Relaxed structures from a DFT study of the C vacancy at the Si core of the basal 30° Shockley partial in SiC (P63mc)

They can include metastable forms and reference structures, such as a clean host or a free molecule. Learned potentials proposed many of the starting structures, and made any amorphous part.

The defect in the dipole's cell (C447Si448, charge -1, net moment 1 μB), relaxed in r2SCAN:
895
Lattice="19.1785 -20.1684 -0.681 18.2296 20.1684 0.7312 0 0 12.3107" pbc="T T T"
C 20.737 -0.307 0.022
Si 17.158 0.311 0.039
Si 20.837 -2.195 0.147
C 15.404 -0.329 0.093
Si 11.873 0.265 0.05
C 17.264 -17.957 0.184
Si 20.831 -17.333 0.191
C 20.885 -15.443 0.246
Si 19.115 -4.725 0.236
C 19.064 -2.831 0.167
C 24.442 -2.809 0.213
Si 15.499 -2.218 0.198
C 15.549 -15.434 0.276
Si 19.11 -14.81 0.255
C 19.14 -12.914 0.288
C 24.502 -12.929 0.316
Si 15.583 -12.288 0.32
Si 20.925 -12.29 0.291
C 15.593 -10.403 0.323
C 20.933 -10.399 0.305
Si 17.37 -9.771 0.303
Si 22.715 -9.762 0.328
C 17.364 -7.878 0.288
C 22.708 -7.863 0.325
Si 15.585 -7.26 0.301
Si 20.923 -7.241 0.29
C 15.566 -5.374 0.275
C 20.903 -5.352 0.25
Si 13.786 -4.755 0.314
Si 24.483 -4.69 0.294
C 13.747 -2.862 0.279
Si 10.252 -2.318 0.339
C 13.805 -12.903 0.357
C 10.258 -10.389 0.423
C 26.288 -10.407 0.39
Si 12.037 -9.774 0.373
C 12.034 -7.891 0.356
Si 10.254 -7.285 0.416
Si 26.285 -7.21 0.403
C 10.251 -5.412 0.422
C 26.282 -5.307 0.383
Si 26.225 -2.041 0.386
Si 28.071 -9.769 0.455
C 28.067 -7.86 0.484
Si 8.48 -4.784 0.495
Si 29.884 -4.694 0.547
C 8.488 -2.905 0.536
C 31.667 -5.349 0.598
C 29.924 -2.799 0.603
Si 4.996 -2.221 0.649
Si 8.668 0.248 0.593
C 3.217 -2.844 0.664
Si 31.732 -2.188 0.684
C 5.071 -0.327 0.748
C 31.842 -0.293 0.816
Si 3.321 0.312 0.775
Si 35.409 0.321 0.83
Si 30.083 0.353 0.851
C 3.422 2.202 0.871
Si 7.05 2.787 0.938
Si 33.731 2.844 0.949
C 8.848 2.114 0.991
C 30.197 2.247 1.003
C 7.09 4.683 0.997
Si 5.302 5.337 0.965
Si 7.112 7.859 1.044
Si 28.469 2.953 1.107
C 28.485 4.82 1.15
Si 10.7 5.296 1.125
Si 32.013 5.374 1.058
C 10.691 7.21 1.127
Si 26.708 5.42 1.234
C 26.709 7.301 1.228
Si 12.474 7.852 1.208
Si 28.487 7.904 1.166
C 12.465 9.752 1.218
Si 24.926 10.4 1.225
C 24.928 12.283 1.222
C 24.997 2.214 1.292
C 12.5 4.683 1.262
C 23.185 4.748 1.319
Si 16.082 5.349 1.331
Si 21.411 5.369 1.343
C 16.054 7.246 1.286
C 21.385 7.265 1.31
Si 17.83 7.876 1.306
Si 23.155 7.897 1.283
C 17.818 9.766 1.293
C 23.149 9.779 1.265
Si 14.248 10.39 1.263
Si 19.596 10.4 1.292
C 14.251 12.291 1.283
C 19.602 12.294 1.299
Si 12.469 12.925 1.251
Si 17.825 12.916 1.308
Si 23.158 12.91 1.269
C 17.849 14.806 1.338
C 23.173 14.793 1.3
Si 16.075 15.439 1.337
Si 21.408 15.432 1.336
Si 25.147 0.194 1.393
C 14.345 2.189 1.427
C 19.713 2.216 1.432
Si 12.529 2.785 1.357
Si 17.927 2.836 1.431
Si 23.242 2.846 1.37
C 17.869 4.726 1.361
C 16.126 17.334 1.396
Si 17.915 17.964 1.414
Si 19.827 0.319 1.545
C 17.995 19.859 1.491
C 18.072 -0.321 1.582
C 23.343 -0.314 1.558
Si 14.46 0.298 1.605
C 19.927 -17.96 1.715
Si 18.16 -17.33 1.731
C 16.401 -2.845 1.737
C 21.728 -2.83 1.714
Si 18.161 -2.209 1.693
Si 23.502 -2.189 1.706
C 12.668 -0.351 1.698
C 18.213 -15.44 1.787
Si 16.442 -14.806 1.815
Si 21.79 -14.816 1.795
C 16.47 -12.913 1.849
C 21.818 -12.918 1.828
Si 18.251 -12.29 1.832
C 18.26 -10.402 1.84
Si 20.04 -9.767 1.841
C 14.696 -7.88 1.848
C 20.033 -7.872 1.83
Si 18.251 -7.251 1.821
C 18.23 -5.364 1.786
C 23.584 -5.34 1.833
Si 16.447 -4.738 1.797
Si 21.787 -4.719 1.788
Si 12.833 -2.234 1.81
Si 12.922 -12.277 1.907
Si 23.606 -12.295 1.853
C 12.928 -10.397 1.903
C 23.61 -10.4 1.874
Si 14.703 -9.771 1.865
Si 25.394 -9.762 1.92
C 25.389 -7.854 1.93
Si 12.915 -7.266 1.883
Si 23.6 -7.23 1.871
C 12.897 -5.378 1.869
Si 11.116 -4.758 1.944
Si 27.194 -4.677 1.937
C 27.228 -2.787 1.904
Si 9.364 -9.774 1.971
C 9.363 -7.897 1.96
Si 7.589 -7.275 2.02
Si 28.968 -7.23 2.04
C 7.598 -5.399 2.045
C 11.07 -2.831 1.952
C 28.981 -5.334 2.059
Si 5.838 -4.749 2.104
Si 7.665 -2.259 2.117
Si 29.032 -2.167 2.145
Si 32.574 -4.72 2.158
C 5.875 -2.855 2.163
C 32.623 -2.823 2.221
Si 2.343 -2.208 2.214
C 7.826 -0.367 2.196
Si 34.42 -2.2 2.26
C 2.415 -0.313 2.291
Si 0.66 0.318 2.311
Si 6.024 0.287 2.277
Si 27.535 0.516 2.273
C 29.203 -0.281 2.386
C 34.503 -0.305 2.354
Si 32.735 0.329 2.379
C 6.124 2.174 2.445
Si 4.341 2.819 2.428
C 32.836 2.219 2.481
Si 31.081 2.859 2.542
C 4.393 4.712 2.487
Si 9.783 2.726 2.622
C 9.793 4.644 2.628
C 31.122 4.75 2.601
Si 8.002 5.308 2.561
C 8.009 7.219 2.588
C 27.602 2.335 2.663
Si 29.364 5.411 2.678
C 29.376 7.293 2.695
Si 9.793 7.848 2.656
C 9.788 9.751 2.684
Si 11.57 10.39 2.749
Si 25.836 2.892 2.794
C 25.825 4.781 2.786
Si 13.399 5.328 2.803
Si 24.056 5.39 2.839
C 13.377 7.23 2.763
C 24.043 7.281 2.818
Si 15.156 7.866 2.813
Si 20.495 7.884 2.846
Si 25.817 7.903 2.772
C 15.144 9.759 2.808
C 20.486 9.772 2.829
C 25.815 9.779 2.755
Si 16.925 10.395 2.83
Si 22.262 10.403 2.808
C 11.572 12.294 2.776
C 16.93 12.292 2.842
C 22.266 12.293 2.81
Si 15.15 12.917 2.831
Si 20.494 12.916 2.838
C 11.61 2.135 2.9
C 22.359 2.225 2.931
C 15.194 4.713 2.871
C 20.53 4.736 2.895
Si 18.75 5.36 2.892
C 18.722 7.255 2.852
C 15.174 14.809 2.861
C 20.514 14.803 2.869
Si 18.745 15.437 2.886
C 18.791 17.331 2.942
C 17.044 2.206 2.98
Si 15.246 2.823 2.954
Si 20.586 2.844 2.956
C 15.412 -0.334 3.137
C 20.704 -0.312 3.11
C 26.06 -0.283 3.056
Si 17.161 0.31 3.096
Si 22.46 0.329 3.06
C 19.053 -2.835 3.25
Si 20.82 -2.199 3.227
C 17.263 -17.957 3.259
Si 20.832 -17.334 3.267
C 20.886 -15.443 3.323
Si 19.11 -14.81 3.332
C 15.567 -5.375 3.35
C 20.898 -5.357 3.333
Si 19.11 -4.728 3.316
C 13.748 -2.866 3.335
C 24.451 -2.8 3.286
Si 15.499 -2.222 3.263
Si 26.247 -2.142 3.334
Si 11.798 0.255 3.299
C 15.549 -15.435 3.352
C 13.806 -12.904 3.433
C 19.14 -12.914 3.366
C 24.499 -12.926 3.394
Si 15.584 -12.289 3.396
Si 20.924 -12.29 3.369
C 15.593 -10.403 3.398
C 20.932 -10.4 3.383
Si 12.036 -9.775 3.448
Si 17.37 -9.772 3.38
Si 22.714 -9.764 3.407
C 12.034 -7.892 3.433
C 17.364 -7.879 3.364
C 22.707 -7.866 3.405
Si 15.586 -7.26 3.378
Si 20.921 -7.245 3.37
Si 13.787 -4.757 3.386
Si 24.481 -4.697 3.372
C 10.256 -10.389 3.5
C 26.288 -10.408 3.468
Si 28.071 -9.771 3.534
Si 10.254 -7.286 3.484
Si 26.283 -7.22 3.483
C 10.25 -5.415 3.492
C 26.28 -5.321 3.461
C 28.068 -7.863 3.561
Si 8.477 -4.79 3.584
Si 29.888 -4.699 3.628
C 8.476 -2.916 3.646
Si 10.232 -2.316 3.599
C 31.67 -5.351 3.676
C 3.218 -2.843 3.736
C 29.932 -2.799 3.694
Si 4.997 -2.221 3.719
Si 31.736 -2.186 3.768
C 5.08 -0.326 3.791
Si 3.325 0.312 3.832
Si 8.596 0.262 3.842
C 31.829 -0.292 3.908
Si 35.409 0.321 3.904
C 3.425 2.201 3.946
Si 30.059 0.355 3.957
Si 7.036 2.802 4.023
Si 33.73 2.844 4.024
Si 5.299 5.342 4.043
C 8.813 2.138 4.087
C 30.192 2.24 4.083
C 7.082 4.693 4.077
Si 32.014 5.373 4.133
Si 7.111 7.859 4.122
C 10.221 -0.506 4.162
Si 28.456 2.909 4.191
C 28.479 4.792 4.224
Si 10.702 5.296 4.199
C 10.692 7.209 4.204
Si 28.485 7.904 4.241
C 12.506 4.687 4.333
Si 26.707 5.408 4.304
C 26.708 7.293 4.302
Si 12.474 7.851 4.286
C 12.466 9.75 4.297
C 23.149 9.778 4.341
Si 14.248 10.39 4.341
Si 24.926 10.401 4.301
C 24.929 12.284 4.298
Si 12.47 12.923 4.328
Si 23.158 12.91 4.344
C 24.995 2.256 4.379
Si 12.542 2.795 4.429
Si 23.227 2.861 4.443
C 17.867 4.725 4.44
C 23.183 4.753 4.397
Si 16.08 5.347 4.409
Si 21.408 5.372 4.42
C 16.053 7.245 4.364
C 21.385 7.266 4.387
Si 17.829 7.875 4.384
Si 23.155 7.896 4.358
C 17.818 9.766 4.371
Si 19.596 10.399 4.37
C 14.252 12.29 4.361
C 19.602 12.294 4.377
Si 17.825 12.916 4.386
C 17.85 14.806 4.416
C 23.173 14.794 4.373
Si 16.076 15.439 4.414
Si 21.408 15.432 4.411
Si 25.111 0.362 4.506
C 14.363 2.191 4.499
C 19.708 2.215 4.513
Si 17.923 2.834 4.511
C 16.126 17.334 4.472
Si 17.915 17.964 4.491
C 23.362 -0.293 4.609
Si 19.806 0.319 4.627
C 17.994 19.859 4.568
C 18.047 -0.32 4.667
Si 14.546 0.297 4.669
C 19.929 -17.961 4.792
Si 18.161 -17.331 4.808
C 16.387 -2.842 4.817
C 21.736 -2.823 4.785
Si 18.15 -2.209 4.774
Si 23.511 -2.177 4.779
C 12.854 -0.366 4.755
C 18.213 -15.441 4.865
Si 16.442 -14.807 4.893
Si 21.787 -14.812 4.874
C 16.469 -12.912 4.927
C 21.816 -12.915 4.906
Si 18.25 -12.29 4.91
Si 23.605 -12.295 4.931
C 18.259 -10.402 4.918
Si 14.707 -9.777 4.943
Si 20.039 -9.768 4.92
C 14.707 -7.893 4.926
C 20.031 -7.873 4.91
Si 18.249 -7.252 4.899
Si 23.599 -7.233 4.948
C 12.931 -5.417 4.946
C 18.225 -5.364 4.866
C 23.583 -5.341 4.91
Si 16.441 -4.737 4.876
Si 21.788 -4.717 4.863
C 27.199 -2.749 4.941
Si 12.879 -2.261 4.885
Si 12.922 -12.276 4.982
C 12.929 -10.396 4.98
C 23.609 -10.4 4.953
Si 9.366 -9.77 5.049
Si 25.394 -9.763 4.999
C 9.365 -7.889 5.038
C 25.388 -7.856 5.011
Si 12.932 -7.286 4.961
Si 11.157 -4.837 5.019
Si 27.187 -4.667 5.004
C 11.171 -3.007 5.022
Si 7.588 -7.277 5.099
Si 28.965 -7.228 5.117
C 7.59 -5.404 5.125
C 28.974 -5.327 5.136
Si 5.828 -4.755 5.183
Si 32.578 -4.722 5.236
C 5.843 -2.869 5.242
Si 7.602 -2.251 5.199
Si 29.016 -2.151 5.226
C 32.631 -2.826 5.298
Si 2.35 -2.208 5.291
Si 34.425 -2.2 5.337
C 7.615 -0.357 5.296
C 2.433 -0.313 5.367
C 34.513 -0.305 5.427
Si 0.667 0.317 5.388
Si 5.928 0.303 5.368
Si 32.754 0.33 5.45
C 29.153 -0.263 5.489
C 6.1 2.188 5.525
Si 4.331 2.831 5.508
C 32.839 2.22 5.556
Si 31.084 2.861 5.618
C 4.387 4.719 5.565
Si 8.003 5.309 5.638
Si 9.802 2.739 5.689
C 9.798 4.651 5.705
C 31.123 4.751 5.675
Si 29.366 5.414 5.745
C 8.009 7.219 5.666
Si 9.794 7.847 5.734
C 27.587 2.372 5.754
C 13.376 7.227 5.842
C 29.376 7.294 5.766
Si 25.818 7.905 5.846
C 9.788 9.751 5.762
C 25.816 9.782 5.831
Si 11.57 10.391 5.826
C 10.247 -0.515 5.902
Si 25.835 2.928 5.883
C 25.822 4.8 5.867
Si 13.397 5.325 5.884
Si 24.052 5.4 5.918
C 18.723 7.256 5.929
C 24.042 7.287 5.896
Si 15.155 7.865 5.891
Si 20.496 7.885 5.924
C 15.144 9.758 5.886
C 20.486 9.772 5.907
Si 16.925 10.394 5.907
Si 22.263 10.404 5.885
C 11.57 12.297 5.853
C 16.93 12.291 5.92
C 22.268 12.294 5.887
Si 15.151 12.916 5.909
Si 20.494 12.916 5.916
C 15.176 14.807 5.939
C 20.516 14.804 5.946
C 11.641 2.154 5.959
C 22.363 2.231 6.011
Si 15.242 2.822 6.036
Si 20.586 2.846 6.035
C 15.193 4.712 5.952
C 20.531 4.737 5.973
Si 18.751 5.36 5.97
Si 18.746 15.437 5.964
C 18.794 17.332 6.02
C 25.944 -0.289 6.056
Si 22.465 0.334 6.132
Si 27.584 0.553 6.12
C 17.042 2.206 6.064
C 20.714 -0.312 6.182
Si 11.873 0.265 6.206
Si 17.159 0.311 6.199
C 17.263 -17.957 6.337
Si 20.83 -17.333 6.346
C 19.057 -2.833 6.324
Si 20.826 -2.199 6.303
C 15.405 -0.329 6.251
C 15.548 -15.435 6.43
C 20.885 -15.443 6.401
Si 19.11 -14.81 6.41
C 19.14 -12.914 6.443
Si 20.924 -12.29 6.447
C 17.364 -7.878 6.445
Si 20.921 -7.243 6.448
C 15.566 -5.374 6.432
C 20.899 -5.354 6.409
Si 19.11 -4.728 6.393
Si 24.475 -4.697 6.449
C 13.747 -2.862 6.435
C 24.434 -2.803 6.361
Si 15.499 -2.218 6.355
Si 26.209 -2.136 6.384
C 13.804 -12.903 6.511
C 24.502 -12.929 6.472
Si 15.583 -12.289 6.475
C 15.593 -10.403 6.479
C 20.932 -10.399 6.462
C 26.288 -10.407 6.547
Si 12.037 -9.774 6.528
Si 17.37 -9.771 6.459
Si 22.714 -9.763 6.485
C 12.035 -7.891 6.511
C 22.707 -7.864 6.483
Si 15.585 -7.26 6.457
C 26.28 -5.306 6.535
Si 13.786 -4.755 6.47
Si 10.252 -2.318 6.494
C 10.258 -10.388 6.577
Si 28.071 -9.769 6.611
C 28.067 -7.859 6.639
Si 10.254 -7.285 6.571
Si 26.284 -7.213 6.56
C 10.251 -5.412 6.577
Si 8.48 -4.784 6.651
Si 29.89 -4.698 6.704
C 8.488 -2.905 6.691
Si 8.668 0.248 6.748
C 31.67 -5.351 6.753
C 3.217 -2.844 6.819
C 29.936 -2.802 6.761
Si 4.996 -2.221 6.805
Si 31.746 -2.191 6.841
C 5.071 -0.327 6.903
Si 3.32 0.312 6.93
C 31.875 -0.297 6.976
Si 30.135 0.344 7.04
Si 35.409 0.321 6.983
C 3.422 2.202 7.027
C 8.848 2.114 7.146
Si 7.05 2.787 7.094
Si 33.73 2.843 7.103
Si 5.302 5.337 7.12
C 30.199 2.244 7.16
C 7.09 4.683 7.153
Si 32.011 5.373 7.212
Si 7.112 7.859 7.2
Si 28.476 2.971 7.276
C 28.49 4.83 7.302
Si 10.7 5.296 7.281
C 10.691 7.21 7.283
Si 28.488 7.905 7.318
C 12.5 4.683 7.417
Si 26.712 5.429 7.381
C 16.054 7.246 7.442
C 26.71 7.306 7.378
Si 12.474 7.852 7.365
Si 23.155 7.899 7.437
C 12.465 9.752 7.375
C 17.818 9.766 7.449
C 23.149 9.78 7.419
Si 14.248 10.39 7.419
Si 19.596 10.4 7.447
Si 24.927 10.4 7.379
C 14.252 12.291 7.439
C 24.928 12.283 7.376
Si 12.47 12.924 7.406
Si 23.158 12.91 7.423
C 25.003 2.26 7.458
Si 12.529 2.785 7.513
Si 23.231 2.866 7.527
C 17.869 4.726 7.517
C 23.184 4.757 7.476
Si 16.082 5.349 7.487
Si 21.408 5.373 7.499
C 21.385 7.267 7.465
Si 17.83 7.876 7.461
C 19.602 12.294 7.454
Si 17.825 12.916 7.463
C 17.849 14.806 7.494
C 23.173 14.793 7.455
Si 16.076 15.44 7.493
Si 21.408 15.432 7.491
Si 25.082 0.356 7.595
C 14.345 2.189 7.583
C 19.715 2.216 7.592
Si 17.927 2.836 7.589
C 16.126 17.335 7.551
Si 17.915 17.964 7.569
C 17.994 19.859 7.644
C 18.079 -0.32 7.747
C 23.354 -0.295 7.7
Si 19.835 0.322 7.712
Si 14.461 0.298 7.762
C 19.926 -17.96 7.87
Si 18.16 -17.33 7.886
C 18.212 -15.44 7.942
C 18.23 -5.363 7.944
Si 21.788 -4.715 7.942
C 16.402 -2.844 7.895
C 21.737 -2.821 7.864
Si 18.163 -2.208 7.853
Si 23.511 -2.179 7.866
C 12.669 -0.351 7.854
Si 16.441 -14.806 7.971
Si 21.79 -14.816 7.951
C 16.47 -12.913 8.004
C 21.818 -12.917 7.984
Si 18.25 -12.29 7.987
Si 23.606 -12.294 8.008
C 18.26 -10.402 7.996
C 23.61 -10.398 8.029
Si 14.703 -9.771 8.021
Si 20.04 -9.767 7.998
C 14.696 -7.879 8.004
C 20.033 -7.871 7.988
Si 12.915 -7.265 8.039
Si 18.251 -7.251 7.978
Si 23.599 -7.229 8.028
C 12.897 -5.378 8.024
C 23.584 -5.335 7.989
Si 16.448 -4.737 7.953
C 27.206 -2.721 8.005
Si 12.834 -2.234 7.966
Si 12.922 -12.275 8.062
C 12.928 -10.396 8.058
Si 9.365 -9.774 8.126
Si 25.394 -9.759 8.077
C 9.363 -7.896 8.116
C 25.389 -7.849 8.088
Si 11.116 -4.757 8.1
Si 27.188 -4.65 8.082
C 11.07 -2.831 8.108
Si 7.59 -7.275 8.176
Si 28.964 -7.222 8.195
C 7.598 -5.399 8.2
C 28.973 -5.319 8.214
Si 5.838 -4.749 8.26
Si 32.574 -4.72 8.317
C 5.875 -2.855 8.318
Si 7.665 -2.259 8.273
Si 29.046 -2.157 8.303
C 32.624 -2.824 8.381
Si 2.343 -2.208 8.369
Si 34.422 -2.2 8.418
C 7.826 -0.367 8.351
C 2.414 -0.313 8.446
Si 6.023 0.287 8.432
C 34.514 -0.305 8.512
Si 0.659 0.318 8.467
Si 32.752 0.329 8.544
Si 27.644 0.555 8.478
C 29.28 -0.291 8.583
C 6.124 2.174 8.6
C 32.84 2.22 8.637
Si 4.341 2.819 8.584
C 4.393 4.712 8.642
Si 31.085 2.861 8.705
Si 8.002 5.308 8.717
C 8.009 7.219 8.743
C 27.622 2.377 8.841
Si 9.783 2.726 8.777
C 9.793 4.644 8.783
C 31.123 4.752 8.756
Si 29.366 5.417 8.837
C 29.376 7.298 8.85
Si 9.793 7.849 8.812
C 9.787 9.754 8.84
C 25.834 4.815 8.935
C 13.377 7.23 8.919
Si 25.819 7.906 8.927
C 25.816 9.781 8.91
Si 11.569 10.393 8.904
C 11.568 12.299 8.93
Si 25.859 2.946 8.955
C 15.194 4.713 9.026
Si 13.399 5.328 8.958
Si 18.751 5.36 9.048
Si 24.057 5.404 8.996
C 18.722 7.256 9.007
C 24.043 7.29 8.973
Si 15.156 7.866 8.969
Si 20.495 7.886 9.002
C 15.144 9.759 8.964
C 20.486 9.773 8.984
Si 16.925 10.395 8.985
Si 22.262 10.404 8.963
C 16.93 12.292 8.998
C 22.267 12.293 8.965
Si 15.15 12.917 8.987
Si 20.494 12.916 8.994
C 15.174 14.809 9.017
C 20.514 14.803 9.024
Si 18.745 15.437 9.042
C 26.07 -0.234 9.115
C 11.61 2.135 9.055
C 17.044 2.206 9.137
C 22.37 2.234 9.091
Si 15.246 2.823 9.11
Si 20.59 2.845 9.115
C 20.532 4.737 9.051
C 18.79 17.331 9.098
Si 22.516 0.342 9.245
C 15.413 -0.333 9.294
C 20.747 -0.306 9.28
Si 17.164 0.311 9.255
C 17.264 -17.957 9.416
Si 20.831 -17.334 9.422
C 19.066 -2.829 9.406
C 24.456 -2.783 9.434
Si 15.5 -2.221 9.42
Si 20.839 -2.194 9.389
C 15.549 -15.434 9.508
C 20.885 -15.443 9.479
Si 19.11 -14.81 9.487
C 19.14 -12.914 9.521
C 24.5 -12.925 9.549
Si 20.925 -12.29 9.524
C 20.932 -10.4 9.539
Si 17.37 -9.771 9.535
C 17.364 -7.878 9.52
Si 15.586 -7.26 9.534
Si 20.922 -7.24 9.527
C 15.567 -5.374 9.506
C 20.903 -5.349 9.49
Si 13.787 -4.757 9.542
Si 19.114 -4.724 9.472
Si 24.483 -4.683 9.526
C 13.748 -2.866 9.491
Si 26.238 -2.096 9.473
Si 11.797 0.255 9.454
C 13.805 -12.902 9.589
Si 15.583 -12.288 9.551
C 15.593 -10.403 9.553
C 26.289 -10.406 9.623
Si 12.037 -9.774 9.604
Si 22.715 -9.763 9.562
C 12.035 -7.891 9.588
C 22.707 -7.865 9.56
Si 10.254 -7.286 9.64
Si 26.286 -7.204 9.639
C 10.249 -5.415 9.648
C 26.283 -5.293 9.612
C 10.258 -10.387 9.656
Si 28.071 -9.766 9.689
C 28.066 -7.855 9.716
Si 8.477 -4.79 9.739
C 31.666 -5.349 9.833
Si 29.882 -4.694 9.789
C 8.476 -2.916 9.802
Si 10.232 -2.316 9.754
C 3.218 -2.843 9.891
C 29.922 -2.802 9.854
Si 4.997 -2.221 9.874
Si 31.733 -2.184 9.928
C 5.08 -0.326 9.947
Si 3.324 0.312 9.987
Si 8.595 0.262 9.997
C 31.852 -0.292 10.073
Si 35.412 0.321 10.064
Si 30.085 0.355 10.145
C 3.425 2.201 10.101
C 8.813 2.138 10.242
C 30.203 2.245 10.245
Si 7.036 2.802 10.179
Si 33.732 2.845 10.182
C 7.082 4.694 10.232
Si 5.299 5.342 10.198
C 10.221 -0.506 10.317
Si 32.013 5.374 10.29
Si 7.112 7.86 10.277
Si 28.467 2.922 10.379
C 28.484 4.806 10.386
Si 10.702 5.296 10.355
C 10.692 7.21 10.359
Si 12.474 7.853 10.442
Si 28.487 7.907 10.399
C 25.007 2.34 10.507
C 12.505 4.687 10.488
Si 26.712 5.419 10.467
C 16.053 7.245 10.519
C 21.383 7.271 10.542
C 26.71 7.301 10.459
Si 17.83 7.876 10.539
Si 23.154 7.899 10.516
C 12.465 9.753 10.452
C 17.818 9.766 10.526
C 23.149 9.781 10.497
Si 14.248 10.391 10.497
Si 19.597 10.4 10.525
Si 24.927 10.401 10.457
C 14.251 12.291 10.516
C 19.602 12.294 10.532
C 24.929 12.284 10.453
Si 12.468 12.926 10.484
Si 17.825 12.916 10.541
Si 23.158 12.91 10.499
C 23.173 14.794 10.528
Si 12.542 2.795 10.584
Si 23.235 2.882 10.599
C 17.868 4.725 10.595
C 23.181 4.769 10.553
Si 16.081 5.348 10.564
Si 21.407 5.378 10.577
C 17.849 14.806 10.572
Si 16.076 15.439 10.571
Si 21.408 15.432 10.566
C 16.126 17.334 10.63
Si 17.915 17.964 10.648
Si 25.303 0.492 10.688
C 14.362 2.191 10.654
C 19.711 2.216 10.668
Si 17.925 2.834 10.666
C 17.996 19.859 10.725
C 18.058 -0.318 10.821
C 23.501 -0.267 10.809
Si 14.544 0.297 10.824
Si 19.822 0.321 10.787
C 19.929 -17.961 10.948
C 21.763 -2.805 10.942
Si 18.156 -2.206 10.929
C 12.852 -0.366 10.91
Si 18.161 -17.331 10.965
C 18.213 -15.44 11.021
Si 16.442 -14.806 11.049
Si 21.787 -14.812 11.029
C 18.227 -5.362 11.02
Si 16.443 -4.736 11.031
Si 21.801 -4.706 11.02
C 16.392 -2.841 10.972
Si 12.879 -2.261 11.04
Si 23.557 -2.161 10.955
C 16.469 -12.912 11.082
C 21.817 -12.915 11.062
Si 12.922 -12.275 11.139
Si 18.25 -12.29 11.065
Si 23.606 -12.294 11.086
C 12.929 -10.395 11.136
C 18.26 -10.401 11.073
C 23.61 -10.398 11.107
Si 14.708 -9.777 11.098
Si 20.039 -9.767 11.075
C 14.707 -7.893 11.081
C 20.031 -7.872 11.064
Si 12.932 -7.285 11.116
Si 18.25 -7.25 11.054
Si 23.602 -7.228 11.102
C 12.93 -5.417 11.101
C 23.59 -5.338 11.062
C 27.162 -2.679 11.12
Si 9.366 -9.77 11.205
Si 25.395 -9.759 11.153
C 9.366 -7.889 11.194
C 25.39 -7.851 11.163
Si 11.157 -4.837 11.174
Si 27.17 -4.623 11.17
C 11.171 -3.007 11.177
Si 7.588 -7.277 11.255
Si 28.958 -7.217 11.274
C 7.59 -5.404 11.28
C 28.962 -5.313 11.294
Si 5.828 -4.755 11.338
Si 32.575 -4.721 11.393
C 5.843 -2.869 11.397
Si 7.602 -2.251 11.354
Si 2.35 -2.208 11.447
Si 28.995 -2.125 11.381
C 32.627 -2.827 11.456
Si 34.422 -2.2 11.495
C 7.614 -0.357 11.451
C 2.433 -0.313 11.523
Si 0.668 0.317 11.545
Si 5.927 0.303 11.523
C 34.516 -0.306 11.589
C 29.111 -0.243 11.626
Si 32.756 0.33 11.614
C 6.1 2.188 11.68
C 32.843 2.221 11.715
Si 4.331 2.831 11.664
C 4.387 4.719 11.72
Si 9.802 2.74 11.845
Si 31.088 2.864 11.778
C 31.124 4.754 11.834
Si 8.003 5.309 11.793
C 8.009 7.22 11.821
C 27.591 2.358 11.916
C 9.798 4.651 11.86
Si 29.366 5.417 11.908
C 29.376 7.297 11.926
Si 9.794 7.848 11.889
C 9.787 9.753 11.917
C 25.822 4.813 12.028
Si 13.397 5.325 12.039
C 13.375 7.228 11.997
Si 15.155 7.865 12.046
Si 25.818 7.905 12.006
C 15.143 9.758 12.041
C 25.816 9.783 11.988
Si 11.568 10.394 11.982
Si 22.263 10.404 12.041
C 11.566 12.302 12.008
C 22.268 12.294 12.043
C 10.247 -0.515 12.057
Si 27.317 0.456 12.109
C 11.641 2.154 12.114
Si 25.845 2.938 12.051
C 15.193 4.712 12.107
C 20.532 4.737 12.127
Si 18.752 5.36 12.125
Si 24.053 5.404 12.077
C 18.723 7.256 12.085
C 24.041 7.291 12.052
Si 20.495 7.885 12.08
C 20.486 9.773 12.063
Si 16.925 10.394 12.063
C 16.93 12.292 12.075
Si 15.15 12.916 12.064
Si 20.494 12.916 12.071
C 15.174 14.808 12.094
C 20.516 14.804 12.102
Si 18.747 15.437 12.12
C 17.041 2.206 12.218
C 22.37 2.23 12.159
Si 15.242 2.822 12.19
Si 20.593 2.845 12.189
C 18.794 17.332 12.176
Si 22.508 0.334 12.298
